Relaxed structures: amorphous SiO2/HfO2 with an oxide layer of 75% Ti and 25% Pa

Each slab has the added oxide between SiO2 below and HfO2 above. Learned potentials melted, quenched and relaxed it. DFT then relaxed only its middle, for up to 12 steps.

A slab (Hf24O113Pa2Si24Ti6), relaxed in r2SCAN:
169
Lattice="10.5 0 0 0 10.5 0 0 0 29" pbc="T T F"
O 3.696 0.195 5.236
O 1.957 2.213 5.274
O 0.95 10.071 5.323
O 6.264 9.827 5.436
O 7.103 7.134 5.609
O 8.821 9.131 5.619
Si 2.177 0.62 5.696
O 6.562 4.452 5.704
O 9.173 5.46 5.7
O 1.336 4.87 5.79
O 3.919 3.954 6.048
O 0.394 7.495 5.951
Si 5.102 0.3 6.092
Si 2.313 3.588 6.14
Si 7.601 5.665 6.146
Si 7.304 8.705 6.064
Si 10.387 9.056 6.107
O 5.554 1.892 6.212
Si 0.138 5.901 6.301
Si 5.445 3.518 6.506
O 2.238 0.575 7.304
O 10.259 9.547 7.649
O 4.855 10.169 7.576
O 2.057 3.175 7.687
O 6.982 8.707 7.677
O 7.612 5.646 7.769
O 0.058 5.784 7.915
O 5.776 3.847 8.096
Si 1.889 1.726 8.372
Si 5.565 8.991 8.442
O 4.657 7.613 8.482
O 0.335 1.472 8.768
Si 6.919 4.729 8.9
O 2.213 6.552 9.008
Si 10.296 10.442 8.978
Si 0.864 5.711 9.354
O 8.074 3.796 9.55
O 2.865 1.53 9.603
Si 3.626 7.015 9.65
O 8.832 0.325 9.68
O 5.882 9.543 9.908
O 6.525 5.849 10.031
O 0.498 9.484 10.081
O 1.25 4.365 10.263
O 4.137 5.667 10.421
O 10.363 6.465 10.383
O 3.347 8.221 10.693
O 4.954 1.268 11.111
Si 3.331 1.472 11.138
Si 8.627 0.788 11.216
Si 7.885 3.765 11.168
Si 5.516 5.284 11.211
O 6.238 3.777 11.315
Si 5.718 10.362 11.263
O 8.563 2.346 11.579
Si 10.487 9.106 11.574
O 2.701 0.13 11.813
O 7.256 0.074 11.819
O 2.945 2.899 11.788
Si 1.742 4.031 11.831
O 8.554 5.12 11.832
Si 9.574 6.405 11.798
O 9.191 8.071 11.803
Si 3.11 9.045 12.084
O 9.752 10.49 12.113
O 1.321 8.565 12.324
O 4.875 9.49 12.328
O 2.34 5.4 12.503
O 5.421 5.681 12.745
O 0.605 3.426 12.819
O 10.479 6.342 13.116
Ti 1.736 6.834 13.469
O 3.334 8.127 13.456
Ti 8.017 9.359 13.547
O 6.883 8.065 13.565
O 6.859 3.062 13.888
O 1.716 1.167 14.34
Ti 5.136 9.005 14.316
O 8.974 1.27 14.408
Hf 5.59 4.513 14.395
O 6.622 10.297 14.478
O 9.44 9.07 14.573
Pa 0.17 2.445 14.765
O 3.732 4.938 15.048
O 4.101 10.231 15.072
O 1.655 6.65 15.229
O 6.772 5.628 15.395
Pa 7.122 1.75 15.468
O 5.371 7.904 15.829
O 5.353 2.972 15.949
Hf 2.397 0.265 16.031
O 1.182 4.041 16.124
Ti 2.525 5.336 16.213
Si 6.715 7 16.21
O 8.685 2.954 16.345
O 8.103 7.74 16.29
O 1.124 9.214 16.295
Ti 9.624 8.771 16.409
O 0.855 1.525 16.601
O 9.36 10.212 17.381
O 3.204 1.573 17.596
O 6.774 1.643 17.733
O 3.256 4.186 17.743
O 3.037 6.771 17.665
O 10.348 7.376 17.726
O 3.295 9.495 17.705
O 6.242 6.696 17.755
O 6.447 9.509 17.812
Hf 1.479 2.923 18.031
O 6.712 4.091 18.048
Hf 4.998 3.047 18.061
Hf 1.623 8.279 18.063
Hf 4.965 8.377 18.174
Ti 8.319 3.001 18.252
O 10.074 2.379 18.507
O 8.731 4.644 19.107
O 1.188 4.743 19.053
O 1.246 9.912 19.23
Hf 9.899 0.427 19.307
Hf 6.675 0.256 19.367
Hf 3.19 0.433 19.385
Hf 3.168 5.598 19.392
Hf 6.739 5.63 19.389
Hf 10.088 6.102 19.361
O 4.878 4.524 19.59
O 4.858 1.793 19.699
O 4.827 9.731 19.747
O 1.738 1.944 19.801
O 8.149 1.871 19.815
O 4.797 7.06 19.794
O 1.467 7.156 19.831
O 8.385 9.848 19.806
O 8.308 6.982 19.862
O 3.117 0.69 21.476
O 6.622 0.69 21.476
O 10.12 0.689 21.477
O 3.125 5.94 21.476
O 6.626 5.94 21.473
O 10.122 5.939 21.475
O 3.126 3.217 21.676
O 6.627 3.218 21.673
O 10.125 3.217 21.674
O 3.125 8.469 21.67
O 6.623 8.467 21.668
O 10.125 8.467 21.67
Hf 1.374 2.105 21.962
Hf 4.877 2.107 21.96
Hf 8.375 2.105 21.962
Hf 1.375 7.356 21.957
Hf 4.874 7.356 21.956
Hf 8.374 7.355 21.955
Hf 3.126 4.691 23.062
Hf 6.627 4.695 23.06
Hf 10.125 4.691 23.062
Hf 3.123 9.943 23.061
Hf 6.623 9.94 23.059
Hf 10.123 9.942 23.061
O 1.372 0.737 23.434
O 4.871 0.738 23.432
O 8.373 0.738 23.437
O 1.375 5.987 23.431
O 4.877 5.988 23.43
O 8.374 5.991 23.433
O 1.374 3.545 23.49
O 4.878 3.547 23.487
O 8.375 3.548 23.487
O 1.373 8.796 23.483
O 4.874 8.796 23.483
O 8.372 8.797 23.48

A slab (Hf24O113Pa2Si24Ti6), relaxed in r2SCAN:
169
Lattice="10.5 0 0 0 10.5 0 0 0 29" pbc="T T F"
O 8.274 3.358 5.095
O 6.327 1.685 5.176
O 5.627 4.313 5.411
O 10.084 5.055 5.504
O 4.597 10.316 5.536
O 1.891 0.118 5.635
Si 6.782 3.162 5.667
O 0.167 2.249 5.81
O 9.786 10.264 5.936
Si 9.652 3.538 5.951
O 1.067 7.062 5.957
O 9.02 7.674 5.977
O 7.184 9.766 6.039
Si 5.993 0.391 6.104
O 3.271 8.268 6.176
Si 0.534 0.724 6.339
O 3.303 5.57 6.252
Si 10.114 6.482 6.315
Si 3.222 9.884 6.257
Si 8.67 9.215 6.467
Si 4.653 4.762 6.676
Si 2.508 6.942 6.669
O 6.888 3.154 7.295
O 4.352 3.371 7.513
O 9.363 3.619 7.534
O 5.704 0.952 7.628
O 5.41 5.811 7.642
O 3.261 10.345 7.809
O 9.987 6.098 7.907
O 0.81 0.624 7.968
Si 5.638 2.513 8.101
O 8.748 9.251 8.089
O 2.224 7.022 8.261
Si 9.175 4.836 8.573
O 6.569 7.898 8.586
O 7.698 5.417 8.837
Si 6.348 6.304 8.842
Si 2.168 0.381 8.858
Si 7.815 8.656 9.265
Si 2.708 7.966 9.579
O 2.329 1.757 9.726
O 5.757 2.649 9.689
O 1.939 9.436 9.7
O 4.297 8.395 9.791
O 9.808 4.905 10.052
O 8.615 7.561 10.114
O 6.916 9.657 10.17
O 4.677 0.394 10.439
O 5.85 6.005 10.41
Si 5.323 9.422 10.573
O 2.365 6.87 10.72
Si 9.172 6.21 10.848
Si 5.203 1.825 10.984
Si 2.363 2.554 11.193
O 2.023 4.188 11.276
O 3.921 2.555 11.623
O 10.335 6.905 11.658
O 8.069 5.521 11.762
Si 2.493 5.674 11.798
Si 6.456 5.639 11.918
O 6.335 1.72 12.123
O 5.372 9.075 12.143
O 1.45 1.639 12.162
O 3.922 5.783 12.53
O 6.093 4.227 12.629
O 1.154 8.866 12.896
O 6.389 6.878 12.971
Si 0.443 7.422 13.02
O 1.644 6.286 13.147
Ti 0.976 0.194 13.251
Si 6.463 2.807 13.342
Si 6.206 8.446 13.389
O 9.803 0.259 13.82
O 7.538 9.204 13.868
O 7.92 2.778 14.034
O 9.856 7.344 14.215
O 5.438 2.337 14.547
Pa 3.682 6.786 14.502
O 5.089 8.346 14.569
O 1.945 0.298 14.737
O 5.02 5.382 15.09
O 10.204 4.523 15.348
O 2.381 5.383 15.521
Ti 8.87 6.429 15.516
Pa 8.774 10.006 15.521
Hf 8.709 3.243 15.79
O 7.623 5.087 15.777
O 2.833 8.303 15.936
O 6.921 0.361 16.082
Ti 5.419 1.512 16.19
O 7.801 7.744 16.177
O 9.762 1.615 16.276
Ti 2.119 9.936 16.326
O 0.212 9.405 16.356
O 3.826 0.645 16.552
Ti 1.038 5.043 16.561
Hf 5.785 4.737 16.721
O 10.095 6.454 16.859
O 6.905 2.878 16.969
O 4.411 3.301 16.989
O 5.212 6.389 17.693
O 1.529 3.625 17.796
O 1.664 0.95 17.927
O 9.224 3.744 17.897
O 1.844 6.284 17.937
Hf 6.96 7.716 18.159
O 1.919 8.833 18.249
O 8.831 8.768 18.188
O 5.215 8.853 18.192
Hf 10.449 2.103 18.311
Hf 3.344 2.17 18.272
O 8.61 1.097 18.384
O 5.383 1.363 18.384
Hf 0.189 7.684 18.352
Hf 3.578 7.424 18.536
O 7.647 5.99 18.731
Ti 7.084 2.051 18.809
Hf 8.895 4.743 19.642
O 10.473 6.05 19.617
Hf 1.846 4.863 19.682
Hf 5.213 10.146 19.736
O 3.467 0.732 19.803
Hf 8.752 10.069 19.767
Hf 1.766 10.169 19.772
O 0.026 0.726 19.869
O 3.172 3.329 19.9
O 3.348 6.112 19.928
O 7.279 3.377 20.01
O 6.986 0.659 20.124
O 0.057 3.411 20.085
O 7.038 8.626 20.052
O 0.051 8.722 20.134
O 3.562 8.736 20.166
O 1.772 4.571 21.798
O 5.274 4.575 21.799
O 8.765 4.575 21.8
O 1.772 9.82 21.793
O 5.273 9.823 21.795
O 8.764 9.824 21.795
O 1.776 2.044 21.989
O 5.277 2.047 21.995
O 8.775 2.048 21.992
O 1.775 7.294 21.991
O 5.275 7.296 21.995
O 8.774 7.297 21.993
Hf 0.025 3.16 22.281
Hf 3.526 3.16 22.28
Hf 7.025 3.164 22.284
Hf 0.025 8.408 22.277
Hf 3.527 8.409 22.278
Hf 7.024 8.414 22.281
Hf 1.775 0.572 23.376
Hf 5.276 0.574 23.38
Hf 8.774 0.575 23.379
Hf 1.775 5.823 23.381
Hf 5.276 5.824 23.384
Hf 8.773 5.825 23.384
O 0.022 9.779 23.746
O 3.524 9.778 23.749
O 0.026 1.72 23.805
O 3.525 1.719 23.806
O 7.026 1.721 23.807
O 0.024 4.529 23.752
O 3.525 4.529 23.754
O 7.023 4.531 23.762
O 0.026 6.971 23.806
O 3.524 6.971 23.808
O 7.026 6.973 23.809
O 7.023 9.78 23.756

A slab (Hf24O113Pa2Si24Ti6), relaxed in r2SCAN:
169
Lattice="10.5 0 0 0 10.5 0 0 0 30" pbc="T T F"
O 10.432 10.447 5.413
O 2.629 0.649 5.514
O 0.204 5.222 5.511
O 7.85 9.579 5.537
O 2.8 4.302 5.631
O 0.784 2.546 5.692
O 5.471 4.987 5.743
O 8.093 5.905 5.702
O 6.049 7.687 5.896
O 9.876 7.841 5.865
O 5.212 10.276 5.91
Si 1.084 0.961 5.995
Si 1.238 4.073 6.093
Si 9.383 9.387 6.106
O 4.524 2.376 6.227
Si 6.55 6.152 6.209
Si 9.622 6.257 6.212
Si 4.257 4.004 6.326
Si 6.425 9.243 6.294
Si 4.026 0.804 6.383
O 1.032 0.646 7.583
O 1.184 4.244 7.704
O 9.28 9.691 7.712
O 6.723 6.075 7.804
O 9.85 6.064 7.831
O 3.598 0.367 7.916
O 4.113 4.438 7.884
O 6.734 9.429 7.897
Si 2.177 0.593 8.705
Si 0.467 5.274 8.725
Si 8.024 10.09 8.66
O 7.815 1.216 8.75
O 5.628 2.714 9.03
Si 4.733 4.034 9.31
Si 6.405 6.425 9.307
O 2.223 2.028 9.406
O 1.529 6.329 9.386
O 5.401 7.677 9.517
Si 6.864 2.024 9.828
O 1.868 10.012 9.869
O 10.447 4.37 9.96
O 5.666 5.152 9.955
O 7.985 9.455 10.141
O 7.742 6.604 10.194
O 3.613 3.859 10.458
O 7.719 3.164 10.629
Si 2.778 2.534 10.823
O 6.178 0.993 10.871
Si 1.922 6.696 10.932
Si 4.813 7.882 11.021
O 3.492 6.967 11.139
O 4.516 9.446 11.262
Si 1.178 9.618 11.292
O 10.12 10.028 11.327
O 1.163 8.022 11.405
O 3.702 1.452 11.542
Si 0.515 4.185 11.48
Si 8.651 9.449 11.617
Si 4.938 0.432 11.748
O 1.503 2.918 11.731
Si 7.48 6.771 11.799
O 1.357 5.505 11.877
O 5.967 7.333 12.041
Si 8.126 3.764 12.093
O 8.533 7.936 12.247
O 9.712 3.909 12.351
O 7.571 5.267 12.431
O 1.808 10.293 12.623
O 7.948 10.456 12.672
O 7.659 2.626 13.146
O 5.257 0.391 13.324
Si 8.298 1.216 13.65
O 9.917 1.222 13.733
O 3.924 7.312 14.39
Pa 1.172 0.409 14.58
Ti 4.916 0.397 15.106
O 7.662 1.01 15.128
Ti 4.883 5.972 15.133
O 6.777 6.828 15.071
O 6.26 4.464 15.228
O 9.577 5.997 15.249
O 3.626 4.692 15.33
O 1.033 8.712 15.256
O 3.222 10.147 15.325
O 1.724 2.119 15.689
O 4.883 2.071 15.71
Ti 7.956 5.354 15.832
Ti 0.265 7.163 16.021
Hf 3.036 8.122 15.999
O 5.832 9.728 16.139
O 1.853 6.477 16.23
O 10.331 0.496 16.331
Ti 6.275 3.112 16.538
O 8.063 3.681 16.619
Hf 6.588 7.969 16.687
Hf 2.995 3.594 16.846
O 4.733 7.011 16.762
Hf 8.266 0.468 16.957
O 8.325 9.014 17.204
O 7.817 6.362 17.38
Ti 0.716 1.755 17.52
O 4.991 3.91 17.577
O 0.934 3.581 17.681
O 6.725 1.508 17.828
O 2.906 1.746 17.806
O 0.063 7.633 17.796
O 2.88 8.567 18.071
O 9.323 1.565 18.285
O 2.972 4.683 18.639
O 6.519 8.168 18.794
Hf 8.71 7.514 18.92
O 0.968 0.836 19.131
O 9.801 5.597 19.183
O 6.748 3.885 19.318
Hf 1.216 8.366 19.374
O 4.896 0.113 19.641
Hf 1.085 4.615 19.553
Hf 4.829 4.557 19.58
Hf 3.039 1.229 19.665
Pa 4.649 8.496 19.719
O 9.845 8.925 19.824
Hf 6.422 1.708 19.876
O 4.581 6.53 19.983
O 10.128 3.223 20.111
Hf 9.641 1.216 20.235
O 4.598 2.635 20.159
Hf 8.454 4.393 20.198
O 1.735 6.622 20.169
O 7.784 0.108 20.343
O 2.456 9.796 20.336
O 2.106 2.915 20.359
O 7.911 6.447 20.526
O 8.024 2.477 20.937
O 5.87 8.483 21.663
O 5.957 4.949 21.845
O 0.619 1.053 21.873
O 0.813 4.81 21.883
O 0.836 8.259 22.026
O 3.273 8.27 22.003
O 3.29 1.152 22.148
O 6.085 1.305 22.06
O 3.35 4.808 22.062
Hf 2.45 3.016 22.29
Hf 2.244 6.471 22.309
Hf 7.277 9.965 22.296
O 8.545 4.509 22.352
Hf 2.162 9.967 22.373
Hf 7.486 6.335 22.479
O 8.521 8.361 22.523
O 8.596 0.877 22.948
Hf 7.397 2.814 23.438
Hf 4.76 8.243 23.417
Hf 10.124 4.695 23.536
Hf 4.88 4.944 23.571
Hf 10.182 8.036 23.574
Hf 4.812 1.057 23.67
Hf 10.357 1.357 23.669
O 4.036 3.021 23.74
O 1.121 3.02 23.816
O 0.93 6.447 23.878
O 3.617 6.561 23.907
O 6.109 6.773 23.854
O 6.055 9.78 23.866
O 8.99 6.387 23.997
O 0.528 9.931 24.022
O 3.506 9.904 23.979
O 9.208 2.967 24.378
O 6.568 4.3 24.358
O 6.338 1.747 24.678

A slab (Hf24O113Pa2Si24Ti6), relaxed in r2SCAN:
169
Lattice="10.5 0 0 0 10.5 0 0 0 29" pbc="T T F"
O 8.019 7.15 5.07
O 6.321 9.27 5.176
O 5.318 6.712 5.322
O 8.17 0.663 5.526
O 4.869 4.063 5.463
Si 6.573 7.713 5.649
O 5.598 1.404 5.698
O 0.346 6.641 5.718
O 3.066 2.214 5.876
Si 6.651 0.181 5.963
O 2.818 5.676 5.969
O 0.367 1.914 6.114
Si 4.449 5.534 6.063
Si 9.285 6.987 6.109
Si 4.62 2.615 6.196
O 8.524 3.012 6.295
Si 9.27 1.555 6.391
O 1.88 10.378 6.441
Si 1.857 1.486 6.673
Si 1.638 6.504 6.719
O 9.398 8.479 6.761
O 8.886 5.684 6.991
O 2.342 7.92 7.039
O 6.735 7.722 7.268
Si 8.494 4.187 7.408
O 6.513 10.289 7.561
O 9.37 0.597 7.714
O 4.791 5.529 7.658
Si 1.972 9.331 7.674
O 4.869 2.918 7.797
Si 9.541 9.507 8.017
O 7.057 4.287 8.108
O 1.124 5.967 8.186
O 2.27 1.735 8.261
O 9.59 3.572 8.436
Si 6.81 8.898 8.378
Si 5.484 4.293 8.453
O 0.569 9.319 8.511
O 3.149 9.835 8.666
O 8.336 9.083 8.987
Si 0.129 4.849 9.059
Si 2.937 0.773 9.448
O 6.033 8.383 9.672
O 1.079 3.81 9.857
O 5.132 4.528 9.989
O 9.777 5.895 9.982
O 4.314 0.725 10.34
O 1.805 1.203 10.57
Si 1.287 2.687 11.001
Si 6.484 8.035 11.218
O 0.487 8.328 11.345
Si 4.912 5.267 11.416
Ti 9.865 6.954 11.531
O 8.069 7.729 11.531
O 5.763 6.619 11.573
O 3.38 5.745 11.718
Si 4.649 0.068 11.828
O 2.397 3.439 11.914
O 5.756 9.347 11.94
O 0.037 2.426 12.004
O 0.685 5.649 12.144
O 5.343 4.098 12.441
Si 2.111 4.977 12.379
O 3.223 10.049 12.466
O 5.279 1.334 12.633
Pa 1.36 9.174 13.117
Si 5.552 2.764 13.311
O 0.067 0.285 13.509
Si 0.227 1.913 13.545
O 2.541 7.591 13.706
O 10.156 7.629 13.701
O 7.051 2.839 13.898
O 1.732 2.159 14.124
O 2.301 4.859 14.053
O 9.765 2.776 14.485
O 4.516 2.887 14.579
O 8.493 5.668 14.586
O 4.837 6.079 14.61
Ti 3.102 6.361 14.876
Si 9.235 7.082 14.93
Ti 2.843 3.13 15.146
Hf 8.236 3.784 15.103
O 8.111 8.297 15.145
O 1.914 9.655 15.584
O 4.915 9.156 15.703
O 6.803 0.388 16.191
Ti 5.308 5.381 16.239
Ti 6.824 8.966 16.154
O 6.431 3.979 16.289
O 10.037 6.826 16.323
O 3.383 4.987 16.405
O 2.908 7.481 16.488
O 0.009 0.9 16.566
O 2.83 2.078 16.565
O 6.205 7.001 16.626
Ti 3.589 9.237 16.765
Si 0.872 10.088 16.754
O 8.57 2.994 17.078
Pa 6.488 1.887 17.556
O 10.489 9.042 17.634
O 7.423 8.816 17.909
O 4.63 0.233 18.004
O 2.011 10.319 17.98
Hf 9.81 1.871 18.163
O 4.684 2.857 18.206
O 1.169 5.379 18.182
Hf 2.963 6.399 18.232
O 4.937 5.572 18.268
Hf 10.231 6.998 18.312
O 8.143 0.792 18.433
Hf 3.035 1.679 18.503
O 8.27 6.132 18.46
O 4.329 8.177 18.499
O 1.2 2.5 18.564
Hf 6.436 7.052 18.657
O 1.653 7.714 19.114
O 6.775 3.282 19.384
O 9.731 3.252 19.727
Hf 1.018 9.499 19.723
Hf 8.158 9.705 19.715
Hf 1.175 4.139 19.799
Hf 4.828 4.168 19.794
Hf 8.277 4.606 19.809
Hf 4.864 9.705 19.799
O 9.696 8.371 19.852
O 10.051 0.428 20.063
O 3.064 3.091 20.061
O 3.094 5.592 20.149
O 6.48 8.421 20.147
O 2.984 0.164 20.213
O 6.382 0.472 20.209
O 10.102 5.68 20.243
O 6.435 5.66 20.288
O 1.234 4.497 21.881
O 4.729 4.499 21.883
O 8.239 4.501 21.883
O 1.229 9.749 21.876
O 4.739 9.75 21.877
O 8.234 9.751 21.876
O 1.238 1.777 22.064
O 4.732 1.778 22.069
O 8.235 1.777 22.069
O 1.235 7.023 22.074
O 4.734 7.025 22.071
O 8.232 7.026 22.072
Hf 2.984 0.659 22.355
Hf 6.484 0.66 22.357
Hf 9.986 0.658 22.356
Hf 2.984 5.906 22.366
Hf 6.483 5.909 22.363
Hf 9.983 5.907 22.366
Hf 1.237 3.241 23.462
Hf 4.733 3.242 23.464
Hf 8.237 3.242 23.462
Hf 1.234 8.493 23.46
Hf 4.735 8.494 23.46
Hf 8.234 8.497 23.461
O 2.98 4.533 23.84
O 6.484 4.536 23.834
O 9.989 4.535 23.84
O 2.982 9.783 23.823
O 6.486 9.789 23.832
O 9.983 9.787 23.831
O 2.984 2.089 23.889
O 6.484 2.095 23.885
O 9.988 2.092 23.883
O 2.986 7.343 23.892
O 6.483 7.346 23.889
O 9.982 7.345 23.889

A slab (Hf24O113Pa2Si24Ti6), relaxed in r2SCAN:
169
Lattice="10.5 0 0 0 10.5 0 0 0 29" pbc="T T F"
O 5.676 0.878 5.124
O 5.989 3.707 5.256
O 4.788 8.552 5.34
O 7.83 5.786 5.532
O 5.156 6.067 5.887
Si 5.198 10.013 5.943
Si 5.959 2.256 6.006
Si 6.423 5.077 6.032
O -0.001 6.681 5.979
O 2.629 6.923 6.019
Si 4.192 7.309 6.246
O 2.158 2.069 6.401
O 1.403 4.589 6.396
Si 8.938 6.659 6.387
O 8.448 8.192 6.38
O 8.978 0.225 6.615
O 7.445 2.252 6.63
O 3.774 10.405 6.612
Si 1.363 6.176 6.719
O 10.113 2.678 6.922
O 6.44 9.789 6.964
O 4.737 2.256 7.106
Si 1.163 3.161 7.082
Si 3.377 1.341 7.196
Si 8.837 1.728 7.227
Si 8.029 9.513 7.172
O 6.666 4.734 7.626
O 4.245 7.67 7.844
O 8.926 6.031 7.897
O 1.363 6.406 8.347
O 6.693 7.176 8.467
O 1.645 3.34 8.638
Si 7.486 5.762 8.581
O 2.813 1.052 8.694
O 8.643 1.626 8.834
O 8.263 9.516 8.783
Si 5.213 7.354 9.084
Si 8.703 0.253 9.664
Si 2.33 2.28 9.678
Si 1.037 6.303 9.945
O 10.244 0.053 10.008
O 4.76 6.143 10.041
O 5.481 8.683 10.009
O 7.699 5.337 10.104
O 10.306 5.338 10.414
O 0.696 7.814 10.427
O 5.109 0.638 10.514
O 3.62 2.773 10.525
O 7.574 0.112 10.834
O 2.334 5.789 10.787
O 1.269 1.96 10.853
Si 6.033 9.885 10.906
Si 8.89 5.257 11.217
Si 0.396 0.715 11.343
Si 4.667 1.903 11.416
Si 3.814 6.054 11.366
O 5.92 2.876 11.723
Si 0.521 8.589 11.827
O 1.339 10.003 11.873
O 8.556 3.888 12.028
O 3.979 7.459 12.174
O 9.466 8.947 12.16
O 9.628 1.037 12.282
O 8.766 6.399 12.36
O 4.278 4.952 12.477
O 6.24 9.529 12.476
O 4.04 1.182 12.751
Ti 7.061 3.488 13
O 1.082 7.697 13.009
Pa 8.189 10.226 13.206
O 7.559 1.889 13.676
Si 4.061 7.689 13.781
O 3.677 9.242 14.046
Si 4.048 0.327 14.145
O 2.506 3.411 14.101
Ti 4.033 4.347 14.19
O 7.142 5.155 14.215
Ti 8.579 6.509 14.205
O 0.446 1.333 14.431
O 5.458 3.098 14.38
O 3.029 6.555 14.44
O 5.451 7.258 14.515
O 8.356 8.387 14.56
Ti 1.229 7.119 14.676
O 10.235 6.052 14.764
O 5.495 0.391 14.89
Si 1.768 2.169 14.886
O 2.946 1.065 15.092
Ti 6.48 1.863 15.441
O 8.174 0.292 15.544
O 1.146 8.511 15.728
Ti 6.104 6.086 15.788
O 4.622 4.897 15.89
Hf 9.728 1.596 16.016
O 8.138 2.918 16.038
O 0.984 2.943 16.104
O 7.904 6.569 16.13
Pa 8.017 8.678 16.932
O 5.835 2.238 17.109
O 5.882 7.485 17.205
O 10.192 0.065 17.341
O 9.864 7.95 17.534
O 6.422 4.945 17.624
O 2.954 7.755 17.603
O 2.922 2.556 17.685
O 2.788 5.014 17.749
O 9.938 5.064 17.737
Hf 1.249 8.976 17.728
O 6.368 9.998 17.657
O 2.937 10.259 17.711
O 9.851 2.54 17.878
Hf 4.529 3.766 17.907
Hf 8.232 3.896 17.878
Hf 4.548 8.957 18.037
Hf 1.179 3.712 18.064
O 7.928 7.595 18.916
Hf 6.385 1.05 19.128
Hf 9.823 6.509 19.128
Hf 9.942 1.005 19.227
Hf 2.94 1.181 19.173
O 7.757 2.471 19.157
Hf 2.827 6.421 19.173
Hf 6.327 6.377 19.163
O 1.097 7.574 19.264
O 4.725 2.303 19.391
O 1.186 2.278 19.494
O 4.661 7.581 19.5
O 4.635 5.027 19.567
O 8.116 5.156 19.627
O 1.063 10.245 19.574
O 4.636 10.27 19.635
O 8.202 10.42 19.594
O 1.108 5.086 19.675
O 2.877 0.958 21.287
O 6.377 0.962 21.288
O 9.87 0.963 21.288
O 2.878 6.208 21.287
O 6.376 6.211 21.286
O 9.87 6.212 21.287
O 2.882 3.682 21.479
O 6.382 3.685 21.484
O 9.882 3.686 21.484
O 2.883 8.933 21.48
O 6.383 8.935 21.485
O 9.881 8.937 21.484
Hf 1.132 4.799 21.771
Hf 4.632 4.8 21.771
Hf 8.13 4.802 21.774
Hf 1.132 10.049 21.771
Hf 4.633 10.049 21.772
Hf 8.131 10.052 21.776
Hf 2.882 2.213 22.871
Hf 6.382 2.214 22.874
Hf 9.881 2.216 22.873
Hf 2.882 7.462 22.869
Hf 6.382 7.462 22.873
Hf 9.881 7.465 22.872
O 1.129 0.92 23.241
O 4.632 0.919 23.244
O 8.127 0.923 23.248
O 1.129 6.169 23.239
O 4.631 6.168 23.242
O 8.127 6.172 23.246
O 1.134 3.361 23.297
O 4.63 3.361 23.298
O 8.133 3.364 23.299
O 1.134 8.61 23.297
O 4.631 8.61 23.298
O 8.133 8.613 23.3
